Relaxed structures from a DFT study of one Xe atom in organosilicate glass (SiCOH) with one methyl group to three Si (modelled as Si30C10O55H30)

They can include metastable forms, forms that only their symmetry keeps from distorting, and reference structures, such as a clean host or a free molecule. Many lattices were held, and may come from another functional. Learned potentials proposed many of the starting structures, and made any amorphous part.

A cell of the film with one added Xe (10 C, 30 H, 55 O, 30 Si and 1 Xe atoms), relaxed in r2SCAN+rVV10:
126
Lattice="11.9512 -0.0943 0.067 -0.0942 12.1278 0.0674 0.0664 0.0679 11.9111" pbc="T T T"
O 2.587 5.84 0.112
Si 2.763 2.344 0.189
Si 9.561 11.714 0.258
O 2.976 10.631 0.4
C 7.875 11.063 0.543
O 8.848 3.538 0.592
Si 8.416 5.107 0.697
O 3.494 1.042 0.817
O 9.764 6.029 0.839
H 7.925 10.025 0.884
O 1.852 2.983 1.343
O 0.353 6.866 1.251
H 7.333 11.645 1.294
Xe 5.272 8.319 1.425
O 11.596 4.29 1.478
Si 2.737 11.799 1.492
O 10.495 11.527 1.592
O 1.134 12.042 1.603
Si 11.079 5.792 1.742
H 6.36 4.916 2.007
O 11.515 1.804 2.107
Si 0.475 3.218 2.12
C 7.373 5.29 2.196
Si 11.769 0.22 2.254
H 7.302 6.331 2.517
H 7.806 4.712 3.02
H 4.278 2.533 3.059
H 9.742 8.59 3.054
H 4.48 11.103 3.102
C 3.4 11.272 3.118
H 5.287 1.09 3.226
O 10.677 5.961 3.298
H 8.61 10.933 3.345
H 11.479 8.503 3.384
H 2.921 10.319 3.376
H 5.994 2.69 3.457
H 10.634 10.036 3.545
C 5.097 2.084 3.632
O 0.856 3.588 3.638
C 10.539 8.965 3.705
H 5.507 5.937 3.842
H 8.042 0.334 3.879
H 3.162 11.985 3.912
O 11.709 12.029 3.904
H 7.012 10.966 4.102
C 8.024 11.386 4.147
H 4.824 7.284 4.749
O 2.725 5.037 4.774
C 5.266 6.288 4.847
Si 10.586 5.67 4.887
Si 1.279 4.348 4.993
O 10.79 2.016 5.124
O 9.639 4.381 5.186
Si 11.419 0.526 5.275
Si 4.749 2.119 5.437
O 0.136 5.438 5.356
H 6.201 6.375 5.409
Si 10.209 8.586 5.471
O 9.961 6.969 5.624
Si 4.099 5.142 5.661
O 3.308 1.462 5.849
Si 8.74 11.068 5.819
O 8.309 2.205 5.915
Si 9.745 2.949 5.939
O 4.751 3.675 5.902
O 8.925 9.451 6.046
O 10.232 11.697 6.02
O 0.806 0.7 6.106
O 1.408 3.283 6.204
O 5.87 1.292 6.265
H 4.439 8.975 6.383
O 11.519 8.976 6.353
Si 1.906 1.787 6.584
Si 7.371 1.26 6.858
O 7.792 11.838 6.91
H 4.304 10.624 7.013
O 3.7 5.688 7.124
C 4.461 9.577 7.296
O 10.265 3.135 7.455
H 5.46 9.49 7.735
Si 0.073 9.172 7.807
O 1.687 9.226 7.8
O 1.266 5.997 8.107
H 5.926 6.711 8.139
O 2.054 1.702 8.192
O 7.427 1.869 8.338
H 7.684 6.568 8.35
Si 2.85 6.011 8.43
Si 3.161 9.037 8.468
O 11.425 10.392 8.595
O 11.479 7.805 8.718
Si 10.68 3.673 8.916
O 10.749 5.291 8.907
C 6.736 6.74 8.873
O 3.296 7.48 8.943
H 5.082 0.527 9.013
Si 0.014 6.421 9.055
H 4.145 2.002 9.239
O 0.202 3.243 9.264
H 6.774 7.745 9.306
Si 1.072 1.902 9.471
O 6.378 3.998 9.537
O 11.992 0.578 9.639
C 4.982 1.424 9.633
Si 6.546 2.377 9.616
O 3.149 4.936 9.601
O 3.25 9.892 9.85
O 9.6 3.19 9.993
Si 11.617 11.148 10.005
Si 6.51 5.488 10.192
H 4.741 1.091 10.645
O 0.502 6.427 10.598
O 1.947 1.993 10.816
O 0.899 10.618 10.763
O 7.435 2.058 10.946
O 10.29 11 10.906
Si 3.712 5.063 11.12
O 5.161 5.763 11.09
Si 2.284 9.901 11.146
O 7.755 5.597 11.227
Si 8.943 2.524 11.308
H 7.363 11.154 11.526
O 3.896 3.559 11.702
O 1.962 8.407 11.652
O 9.776 1.241 11.775
Si 1.392 6.923 11.854

A cell of the film with one added Xe (10 C, 30 H, 55 O, 30 Si and 1 Xe atoms), relaxed in r2SCAN+rVV10:
126
Lattice="11.9512 -0.0943 0.067 -0.0942 12.1278 0.0674 0.0664 0.0679 11.9111" pbc="T T T"
O 2.641 5.884 0.072
Si 2.774 2.399 0.164
Si 9.606 11.713 0.32
O 3.001 10.643 0.367
O 8.758 3.583 0.596
Si 8.395 5.173 0.612
C 7.942 11.04 0.7
O 3.485 1.086 0.782
O 9.779 6.022 0.83
H 7.992 10.003 1.048
O 1.892 3.082 1.318
O 0.379 6.768 1.26
O 11.525 4.202 1.514
O 10.699 11.453 1.514
H 7.425 11.637 1.455
Si 2.909 11.792 1.501
Si 11.073 5.732 1.748
H 6.297 4.941 1.819
O 1.349 11.915 1.937
C 7.224 5.5 1.983
O 11.676 1.699 2.089
Si 0.51 3.185 2.12
H 6.969 6.562 2.055
Si 11.894 0.122 2.317
H 5.057 11.53 2.612
H 7.652 5.183 2.941
C 4.019 11.305 2.878
H 3.949 10.226 3.027
H 9.466 8.588 3.133
H 5.298 1.421 3.201
H 4.217 2.82 3.201
O 10.671 5.931 3.304
H 11.217 8.442 3.292
H 8.583 10.969 3.39
H 10.454 10.003 3.533
H 5.921 3.008 3.645
O 0.862 3.55 3.644
C 5.053 2.343 3.727
C 10.335 8.936 3.704
H 5.416 5.699 3.784
H 3.778 11.796 3.824
H 7.99 0.344 3.958
O 11.584 11.954 3.953
Xe 2.097 8.28 4.073
H 6.973 10.963 4.12
C 7.98 11.391 4.194
O 2.71 4.956 4.837
C 5.342 6.046 4.816
H 5.09 7.11 4.788
Si 10.56 5.629 4.891
Si 1.251 4.287 5.021
O 10.755 1.977 5.168
O 9.601 4.344 5.179
Si 11.35 0.472 5.324
H 6.326 5.939 5.284
O 0.103 5.377 5.373
Si 4.683 2.134 5.518
Si 10.111 8.554 5.487
O 9.929 6.925 5.634
Si 4.075 5.095 5.729
O 3.255 1.39 5.822
O 8.265 2.167 5.917
Si 8.671 11.037 5.868
Si 9.697 2.921 5.956
O 0.754 0.629 6.135
O 8.832 9.414 6.084
O 10.159 11.668 6.099
O 1.349 3.207 6.22
O 4.609 3.623 6.173
O 5.822 1.265 6.274
O 11.414 8.979 6.364
H 4.511 8.929 6.47
Si 1.865 1.715 6.587
Si 7.323 1.235 6.87
O 7.714 11.805 6.949
H 4.241 10.614 6.95
O 3.693 5.861 7.095
C 4.433 9.603 7.329
O 10.185 3.136 7.479
O 1.643 9.205 7.708
Si 0.03 9.161 7.796
H 5.399 9.611 7.843
O 1.257 5.983 8.111
H 5.872 6.679 8.057
O 2.053 1.64 8.193
H 7.634 6.501 8.191
O 7.406 1.861 8.339
Si 2.841 6.069 8.428
Si 3.086 9.075 8.452
O 11.439 10.376 8.635
O 11.467 7.787 8.719
C 6.714 6.708 8.751
Si 10.665 3.653 8.929
O 10.738 5.273 8.933
H 5.071 0.522 9.027
O 3.227 7.536 8.987
Si 0.006 6.405 9.062
H 4.145 2.005 9.235
O 0.21 3.234 9.2
H 6.796 7.724 9.152
Si 1.071 1.898 9.461
O 6.389 3.986 9.538
C 4.972 1.423 9.642
Si 6.542 2.366 9.626
O 3.211 4.978 9.561
O 11.981 0.586 9.658
O 3.086 9.962 9.811
Si 11.577 11.162 10.033
O 9.649 3.138 10.053
Si 6.541 5.501 10.12
O 0.512 6.419 10.599
H 4.717 1.095 10.651
O 1.933 2.041 10.809
O 7.441 2.028 10.945
O 0.804 10.657 10.892
O 10.202 11.065 10.868
Si 3.766 5.104 11.086
O 7.844 5.645 11.081
O 5.224 5.795 11.068
Si 2.213 9.928 11.17
Si 8.929 2.518 11.361
O 3.925 3.591 11.657
O 1.909 8.431 11.685
H 7.407 11.13 11.696
O 9.741 1.26 11.932
Si 1.403 6.917 11.855

A cell of the film with one added Xe (10 C, 30 H, 55 O, 30 Si and 1 Xe atoms), relaxed in r2SCAN+rVV10:
126
Lattice="11.9512 -0.0943 0.067 -0.0942 12.1278 0.0674 0.0664 0.0679 11.9111" pbc="T T T"
O 9.823 1.282 0.1
O 2.615 5.899 0.082
Si 2.763 2.383 0.199
O 3.011 10.663 0.424
Si 9.646 11.799 0.382
Si 8.318 5.196 0.544
O 8.643 3.596 0.577
C 7.949 11.191 0.726
O 9.72 6.024 0.762
O 3.492 1.102 0.874
H 7.962 10.154 1.078
O 1.801 3.054 1.291
O 0.326 6.768 1.271
O 11.451 4.21 1.481
H 7.468 11.811 1.488
O 10.643 11.484 1.641
Si 2.851 11.811 1.556
Si 10.996 5.741 1.715
H 6.212 5.028 1.769
C 7.143 5.591 1.898
H 6.894 6.657 1.91
O 1.27 11.992 1.857
Si 0.446 3.223 2.123
O 11.594 1.747 2.212
Si 11.86 0.175 2.388
H 7.575 5.327 2.87
H 4.801 11.143 2.91
H 4.371 2.659 3.029
H 9.808 8.601 3.035
C 3.723 11.248 3.067
H 5.372 1.215 3.229
O 10.554 5.934 3.263
H 3.328 10.256 3.319
H 11.525 8.438 3.426
H 8.82 11.06 3.351
H 6.069 2.813 3.498
H 10.747 10.01 3.542
C 5.165 2.206 3.633
O 0.844 3.662 3.614
C 10.598 8.948 3.709
H 5.489 6.048 3.838
H 8.285 0.482 3.868
H 3.546 11.902 3.925
H 7.172 11.163 3.981
O 11.672 11.992 4.035
C 8.197 11.528 4.114
O 2.704 5.104 4.734
H 4.706 7.387 4.675
C 5.199 6.421 4.823
Si 10.533 5.694 4.867
Si 1.255 4.429 4.964
O 10.771 2.035 5.179
O 9.627 4.399 5.244
O 0.111 5.527 5.297
Si 11.408 0.553 5.383
Si 4.751 2.235 5.423
H 6.109 6.582 5.409
Si 10.187 8.607 5.463
Si 4.06 5.243 5.637
O 9.906 6.994 5.604
O 3.287 1.593 5.785
Si 8.757 11.127 5.823
O 4.753 3.793 5.89
O 8.289 2.237 5.98
Si 9.731 2.97 6.001
O 8.9 9.499 5.983
O 0.813 0.777 6.181
O 1.367 3.376 6.19
O 10.226 11.753 6.183
O 5.827 1.387 6.289
H 4.31 9.013 6.391
O 11.456 9 6.402
Si 1.911 1.898 6.578
Si 7.326 1.272 6.874
O 7.706 11.841 6.853
O 3.61 5.763 7.094
H 4.227 10.645 7.071
C 4.374 9.588 7.32
O 10.252 3.142 7.519
H 6.25 5.377 7.676
H 5.385 9.476 7.722
O 1.62 9.218 7.845
Si 0.006 9.175 7.857
O 1.2 6.009 8.121
O 2.125 1.839 8.183
H 7.658 6.318 8.201
H 6.032 7.009 8.329
O 7.392 1.793 8.385
Si 2.788 6.027 8.429
C 6.611 6.089 8.425
Si 3.094 9.039 8.51
O 11.397 7.798 8.743
O 11.386 10.384 8.683
Si 10.672 3.666 8.985
O 10.704 5.285 8.992
O 3.235 7.482 8.982
H 4.283 1.387 9.162
Si 11.915 6.335 9.157
O 0.215 3.271 9.31
H 5.384 0.028 9.417
O 0.121 0.695 9.5
Si 1.127 1.949 9.461
Xe 7.902 9.233 9.525
O 3.112 4.932 9.577
Si 6.559 2.112 9.75
C 5.095 1.017 9.794
O 6.264 3.704 9.821
O 3.184 9.887 9.892
Si 11.63 11.21 10.043
O 9.618 3.144 10.07
Si 6.467 5.297 10.08
O 0.497 6.466 10.614
H 4.718 0.872 10.808
O 1.996 1.98 10.811
O 0.883 10.69 10.854
O 10.299 11.168 10.949
O 7.56 1.789 10.993
O 7.779 5.623 10.99
O 5.171 5.776 10.98
Si 3.711 5.092 11.084
Si 2.255 9.93 11.213
Si 8.957 2.501 11.396
O 3.89 3.601 11.708
H 7.404 11.309 11.735
O 1.888 8.455 11.754
Si 1.377 6.937 11.884

A cell of the film with one added Xe (10 C, 30 H, 55 O, 30 Si and 1 Xe atoms), relaxed in r2SCAN+rVV10:
126
Lattice="11.9512 -0.0943 0.067 -0.0942 12.1278 0.0674 0.0664 0.0679 11.9111" pbc="T T T"
O 2.604 5.848 0.101
Si 2.773 2.355 0.169
Si 9.564 11.719 0.242
O 2.985 10.638 0.377
C 7.878 11.069 0.531
O 8.863 3.547 0.566
Si 8.429 5.115 0.67
O 3.502 1.05 0.792
O 9.776 6.038 0.823
H 7.925 10.03 0.869
O 0.368 6.873 1.236
O 1.863 2.99 1.327
H 7.338 11.651 1.283
Xe 5.273 8.335 1.428
O 11.608 4.296 1.455
Si 2.745 11.807 1.467
O 10.5 11.534 1.574
O 1.142 12.047 1.577
Si 11.092 5.798 1.724
H 6.365 4.923 1.968
O 11.525 1.809 2.086
Si 0.484 3.224 2.101
Si 11.778 0.225 2.232
C 7.376 5.298 2.162
H 7.303 6.339 2.484
H 7.805 4.719 2.989
H 9.743 8.589 3.041
H 4.272 2.563 3.052
H 4.499 11.142 3.075
C 3.416 11.287 3.093
H 5.283 1.12 3.197
O 10.698 5.964 3.282
H 8.59 10.912 3.33
H 5.988 2.717 3.449
H 11.479 8.509 3.372
H 2.959 10.324 3.351
H 10.629 10.039 3.533
C 5.093 2.107 3.618
O 0.861 3.595 3.619
C 10.538 8.967 3.693
H 5.52 5.907 3.826
H 8.034 0.321 3.856
H 3.165 11.995 3.887
O 11.722 12.031 3.881
H 6.997 10.959 4.099
C 8.012 11.374 4.132
H 4.854 7.265 4.731
O 2.728 5.039 4.766
C 5.283 6.263 4.83
Si 10.592 5.668 4.869
Si 1.283 4.346 4.98
O 10.797 2.013 5.106
O 9.643 4.378 5.154
Si 11.423 0.521 5.253
Si 4.748 2.116 5.423
O 0.137 5.43 5.35
H 6.22 6.34 5.393
Si 10.207 8.583 5.457
O 9.962 6.964 5.606
Si 4.102 5.137 5.652
O 3.311 1.445 5.832
Si 8.739 11.063 5.801
O 8.315 2.203 5.891
Si 9.75 2.949 5.915
O 4.737 3.665 5.912
O 8.923 9.447 6.034
O 10.233 11.69 5.989
O 0.807 0.69 6.091
O 5.877 1.286 6.238
O 1.415 3.272 6.183
O 11.514 8.971 6.344
H 4.443 8.98 6.361
Si 1.909 1.776 6.565
Si 7.376 1.261 6.835
O 7.8 11.841 6.895
H 4.302 10.633 6.982
O 3.71 5.704 7.109
C 4.463 9.588 7.271
O 10.268 3.147 7.429
H 5.462 9.508 7.71
Si 0.076 9.177 7.794
O 1.691 9.234 7.776
O 1.277 6.004 8.094
H 5.93 6.72 8.118
O 2.059 1.692 8.174
O 7.427 1.879 8.312
H 7.689 6.584 8.327
Si 2.861 6.024 8.416
Si 3.164 9.05 8.446
O 11.429 10.399 8.579
O 11.492 7.812 8.715
Si 10.688 3.678 8.892
O 10.76 5.297 8.892
C 6.741 6.751 8.851
O 3.304 7.494 8.926
H 5.088 0.536 8.99
Si 0.026 6.425 9.044
H 4.147 2.007 9.223
O 0.211 3.245 9.232
H 6.774 7.756 9.286
Si 1.079 1.905 9.452
O 6.38 4.009 9.514
O 0.048 0.677 9.566
C 4.988 1.431 9.613
Si 6.55 2.388 9.592
O 3.166 4.951 9.588
O 3.251 9.908 9.825
O 9.611 3.189 9.967
Si 11.62 11.151 9.991
Si 6.522 5.497 10.17
H 4.752 1.094 10.625
O 0.517 6.425 10.586
O 0.899 10.617 10.749
O 1.956 2.012 10.794
O 7.441 2.071 10.922
O 10.291 11.003 10.89
Si 3.729 5.074 11.107
O 5.179 5.773 11.079
Si 2.29 9.907 11.125
O 7.776 5.603 11.196
Si 8.951 2.531 11.284
H 7.364 11.163 11.515
O 1.976 8.411 11.631
O 3.909 3.568 11.686
O 9.777 1.244 11.755
Si 1.406 6.928 11.839

A cell of the film with one added Xe (10 C, 30 H, 55 O, 30 Si and 1 Xe atoms), relaxed in r2SCAN+rVV10:
126
Lattice="11.9512 -0.0943 0.067 -0.0942 12.1278 0.0674 0.0664 0.0679 11.9111" pbc="T T T"
O 2.563 5.808 0.135
Si 2.753 2.313 0.203
Si 9.562 11.691 0.257
O 2.973 10.595 0.403
C 7.872 11.044 0.522
O 8.845 3.502 0.598
Si 8.4 5.065 0.721
O 3.483 1.006 0.822
O 9.741 5.997 0.866
H 7.916 10.002 0.852
O 0.328 6.854 1.246
H 7.323 11.621 1.272
O 1.849 2.947 1.365
Xe 5.316 8.321 1.414
O 11.599 4.272 1.484
Si 2.718 11.764 1.492
O 10.475 11.511 1.606
O 1.115 12.014 1.586
Si 11.068 5.769 1.753
H 6.349 4.833 2.032
O 11.505 1.784 2.117
Si 0.469 3.196 2.132
C 7.355 5.225 2.221
Si 11.759 0.199 2.257
H 7.265 6.263 2.546
H 4.263 2.448 3.033
H 7.8 4.652 3.044
H 9.725 8.563 3.064
H 4.433 11.048 3.125
C 3.355 11.231 3.127
H 5.277 1.011 3.22
O 10.684 5.938 3.312
H 5.978 2.617 3.421
H 11.463 8.479 3.383
H 2.86 10.285 3.379
H 8.581 10.887 3.359
H 10.618 10.012 3.544
C 5.085 2.01 3.61
O 0.845 3.571 3.649
C 10.526 8.941 3.708
H 8.062 0.312 3.882
H 5.49 5.991 3.863
H 3.117 11.948 3.919
O 11.718 12.007 3.906
H 6.992 10.974 4.134
C 8.017 11.365 4.162
O 2.724 5.012 4.783
H 4.773 7.287 4.816
Si 10.588 5.649 4.901
C 5.242 6.301 4.879
Si 1.278 4.328 5.004
O 10.792 1.991 5.126
O 9.644 4.359 5.196
Si 11.423 0.502 5.278
Si 4.752 2.079 5.415
O 0.139 5.42 5.372
H 6.175 6.397 5.443
Si 10.207 8.566 5.477
O 9.961 6.948 5.636
Si 4.103 5.106 5.662
O 4.782 3.644 5.845
Si 8.742 11.048 5.83
O 3.309 1.444 5.857
O 8.309 2.182 5.915
Si 9.746 2.922 5.943
O 10.237 11.672 6.021
O 0.809 0.677 6.112
O 8.926 9.431 6.06
O 5.873 1.254 6.247
O 1.406 3.26 6.213
H 4.397 9.015 6.346
O 11.524 8.958 6.349
Si 1.907 1.766 6.592
Si 7.367 1.24 6.857
O 7.801 11.822 6.926
O 3.705 5.589 7.148
H 4.322 10.634 7.055
C 4.457 9.572 7.287
O 10.265 3.102 7.459
H 5.463 9.44 7.696
Si 0.075 9.152 7.804
O 1.689 9.205 7.802
O 1.268 5.971 8.106
O 2.054 1.682 8.201
H 5.918 6.682 8.163
O 7.403 1.865 8.331
Si 2.851 5.97 8.434
H 7.676 6.552 8.389
Si 3.166 9.011 8.46
O 11.423 10.369 8.595
O 11.481 7.781 8.711
Si 10.676 3.651 8.918
O 10.746 5.269 8.899
C 6.722 6.717 8.903
O 3.312 7.447 8.909
H 5.083 0.489 9.037
Si 0.013 6.397 9.049
H 4.135 1.957 9.26
O 0.198 3.222 9.271
H 6.748 7.721 9.338
Si 1.068 1.881 9.477
O 11.99 0.555 9.637
Si 6.535 2.353 9.625
O 6.355 3.974 9.566
O 3.13 4.915 9.627
C 4.978 1.388 9.654
O 3.262 9.848 9.852
O 9.594 3.177 9.995
Si 11.622 11.123 10.004
Si 6.491 5.463 10.22
O 0.494 6.402 10.594
H 4.743 1.058 10.668
O 0.913 10.596 10.748
O 1.936 1.973 10.826
O 7.438 2.024 10.943
O 10.304 10.969 10.918
Si 3.695 5.037 11.145
O 5.142 5.742 11.117
Si 2.289 9.867 11.142
Si 8.944 2.497 11.307
O 7.736 5.568 11.257
H 7.369 11.145 11.498
O 1.956 8.375 11.646
O 3.885 3.531 11.721
O 9.786 1.216 11.762
Si 1.375 6.896 11.856

A cell of the film with one added Xe (10 C, 30 H, 55 O, 30 Si and 1 Xe atoms), relaxed in r2SCAN+rVV10:
126
Lattice="11.9512 -0.0943 0.067 -0.0942 12.1278 0.0674 0.0664 0.0679 11.9111" pbc="T T T"
O 9.656 1.362 0.105
O 2.927 10.796 0.131
Si 2.747 2.359 0.231
O 2.765 5.876 0.175
Si 9.515 11.871 0.365
Si 8.484 5.448 0.482
O 9.975 6.127 0.608
C 7.807 11.25 0.628
O 8.712 3.829 0.687
O 3.449 1.072 0.941
H 7.812 10.217 0.989
O 0.496 6.78 1.331
H 7.257 11.867 1.343
O 1.912 3.103 1.382
O 11.565 4.242 1.421
Si 2.732 11.738 1.427
H 6.418 6.393 1.505
H 7.844 7.432 1.64
O 10.487 11.564 1.65
Si 11.129 5.771 1.679
C 7.487 6.397 1.716
O 1.144 11.913 1.728
O 11.621 1.774 2.079
Si 0.493 3.234 2.111
Xe 5.684 3.647 2.209
Si 11.791 0.2 2.328
H 7.653 6.068 2.746
H 3.034 9.852 2.828
H 4.56 10.746 2.775
C 3.476 10.857 2.855
H 9.843 8.7 2.977
O 10.575 5.899 3.204
H 4.67 1.085 3.273
H 8.875 10.985 3.339
H 11.515 8.407 3.474
O 0.757 3.602 3.648
H 10.836 10.022 3.609
C 10.605 8.966 3.716
H 8.329 0.426 3.767
H 5.189 6.372 3.832
H 7.189 11.125 3.837
H 3.227 11.305 3.818
O 11.754 -0.035 3.928
H 6.312 1.3 3.887
C 8.203 11.478 4.042
C 5.298 1.004 4.158
H 5.237 12.085 4.543
O 2.605 5.116 4.724
Si 10.472 5.657 4.813
C 5.168 6.339 4.924
Si 1.187 4.388 4.983
O 10.691 2.038 5.248
O 9.547 4.377 5.205
O 0.022 5.469 5.316
H 6.189 6.167 5.281
H 4.847 7.321 5.287
Si 11.349 0.56 5.379
O 4.679 3.561 5.423
Si 10.087 8.573 5.434
Si 4.024 5.042 5.535
O 9.797 6.96 5.502
Si 4.731 1.952 5.611
Si 8.687 11.108 5.777
O 8.801 9.475 5.944
O 3.244 1.439 6.031
O 8.229 2.261 6.118
Si 9.667 3 6.057
H 4.14 9.538 6.109
O 10.174 11.703 6.114
O 0.72 0.756 6.234
O 1.358 3.325 6.196
O 11.319 8.894 6.433
Si 1.83 1.85 6.679
O 5.778 1.56 6.792
O 7.641 11.843 6.806
Si 7.346 1.269 7.065
O 3.648 5.276 7.096
C 4.254 9.906 7.134
H 4.082 10.988 7.12
H 5.288 9.73 7.448
O 10.208 3.25 7.562
O 1.536 9.322 7.705
H 5.781 6.482 7.932
Si 11.886 9.078 7.916
O 1.25 5.966 8.103
H 7.548 6.492 8.081
O 2.005 1.836 8.286
Si 2.86 5.974 8.297
Si 3.048 9.102 8.257
O 3.349 7.51 8.44
O 7.596 1.63 8.614
C 6.608 6.621 8.631
O 11.217 10.36 8.644
O 11.52 7.803 8.841
H 6.58 7.651 9
Si 10.621 3.718 9.054
O 10.773 5.327 9.079
Si 0.077 6.419 9.141
H 5.168 0.399 9.226
H 4.2 1.867 9.338
O 0.107 3.214 9.423
O 6.45 3.908 9.452
O 0.069 0.606 9.567
Si 1.018 1.897 9.568
O 3.196 5.111 9.612
Si 6.601 2.302 9.74
O 3.126 9.759 9.739
C 5.041 1.333 9.783
Si 6.567 5.434 10.029
Si 11.508 11.124 10.036
O 9.527 3.267 10.132
O 0.68 6.431 10.643
O 0.745 10.439 10.735
H 4.796 1.065 10.813
O 1.862 1.921 10.937
O 7.916 5.691 10.909
O 10.2 11.18 10.974
Si 3.799 5.077 11.105
O 5.303 5.667 11.066
Si 2.216 9.865 11.064
O 7.383 2.172 11.166
Si 8.879 2.7 11.502
O 3.852 3.521 11.567
H 7.33 11.341 11.589
O 2.051 8.424 11.77
Si 1.531 6.912 11.932

A cell of the film (10 C, 30 H, 55 O and 30 Si atoms), relaxed in r2SCAN+rVV10:
125
Lattice="11.9512 -0.0943 0.067 -0.0942 12.1278 0.0674 0.0664 0.0679 11.9111" pbc="T T T"
O 2.624 5.84 0.125
Si 2.778 2.347 0.198
Si 9.555 11.713 0.291
O 3.002 10.61 0.412
O 8.794 3.571 0.612
Si 8.396 5.154 0.63
C 7.871 11.046 0.576
O 3.496 1.037 0.827
O 9.766 6.034 0.828
H 7.909 10.002 0.905
O 1.862 2.994 1.344
O 0.366 6.826 1.267
H 7.33 11.628 1.327
O 11.572 4.26 1.476
Si 2.77 11.78 1.506
O 10.521 11.506 1.598
Si 11.071 5.768 1.74
O 1.168 12.002 1.662
H 6.303 4.911 1.851
C 7.23 5.471 2.011
O 11.545 1.776 2.108
Si 0.479 3.206 2.12
H 6.976 6.533 2.077
Si 11.79 0.194 2.276
H 7.663 5.159 2.968
H 4.57 11.068 3.034
H 4.307 2.527 3.058
H 9.775 8.582 3.057
C 3.491 11.234 3.101
H 5.323 1.091 3.239
O 10.659 5.936 3.295
H 11.505 8.475 3.412
H 3.024 10.275 3.356
H 8.652 10.936 3.35
H 6.017 2.697 3.476
C 5.122 2.084 3.642
O 0.849 3.584 3.638
H 10.676 10.018 3.56
C 10.566 8.949 3.719
H 5.468 5.944 3.815
H 8.121 0.355 3.876
H 3.286 11.928 3.92
O 11.693 12.016 3.928
H 7.043 11.017 4.082
C 8.067 11.406 4.143
H 4.803 7.288 4.742
O 2.718 5.03 4.778
C 5.248 6.292 4.826
Si 10.577 5.656 4.888
Si 1.273 4.342 4.995
O 10.792 2.008 5.154
O 9.635 4.369 5.201
Si 11.418 0.516 5.301
Si 4.755 2.122 5.442
O 0.13 5.433 5.355
H 6.194 6.379 5.37
Si 10.205 8.573 5.479
O 9.951 6.956 5.623
Si 4.094 5.143 5.659
O 3.309 1.467 5.845
Si 8.747 11.063 5.824
O 8.308 2.193 5.93
O 4.754 3.679 5.903
Si 9.741 2.941 5.962
O 8.917 9.443 6.036
O 0.813 0.689 6.12
O 10.237 11.688 6.058
O 1.4 3.276 6.206
O 5.866 1.294 6.283
H 4.443 8.991 6.397
O 11.498 8.962 6.384
Si 1.909 1.785 6.588
Si 7.369 1.245 6.869
O 7.78 11.821 6.906
H 4.295 10.638 7.031
O 3.7 5.69 7.123
C 4.457 9.591 7.313
O 10.247 3.132 7.482
Si 0.071 9.159 7.83
O 1.685 9.216 7.791
H 5.454 9.51 7.755
O 1.275 5.974 8.126
H 5.863 6.683 8.088
O 2.065 1.703 8.196
H 7.626 6.546 8.255
O 7.434 1.838 8.355
Si 2.861 6.007 8.439
Si 3.152 9.039 8.473
O 11.435 10.375 8.633
O 11.498 7.788 8.749
C 6.691 6.721 8.8
Si 10.678 3.661 8.944
O 10.754 5.279 8.937
O 3.296 7.481 8.946
H 5.078 0.511 9.017
Si 0.027 6.401 9.079
H 4.141 1.985 9.245
H 6.738 7.73 9.222
O 0.206 3.232 9.27
Si 1.087 1.899 9.479
O 6.365 3.983 9.507
O 0.066 0.663 9.59
C 4.979 1.408 9.637
Si 6.541 2.365 9.617
O 3.186 4.942 9.612
O 3.218 9.893 9.855
O 9.616 3.17 10.035
Si 11.62 11.145 10.036
Si 6.519 5.481 10.139
H 4.74 1.074 10.649
O 0.526 6.399 10.618
O 1.965 2.001 10.82
O 0.884 10.613 10.821
O 10.275 11.03 10.915
O 7.419 2.069 10.959
Si 3.75 5.065 11.132
O 7.823 5.599 11.102
O 5.207 5.756 11.099
Si 2.279 9.89 11.17
Si 8.921 2.533 11.347
H 7.365 11.155 11.555
O 3.919 3.557 11.714
O 1.962 8.395 11.674
O 9.734 1.25 11.851
Si 1.411 6.903 11.874
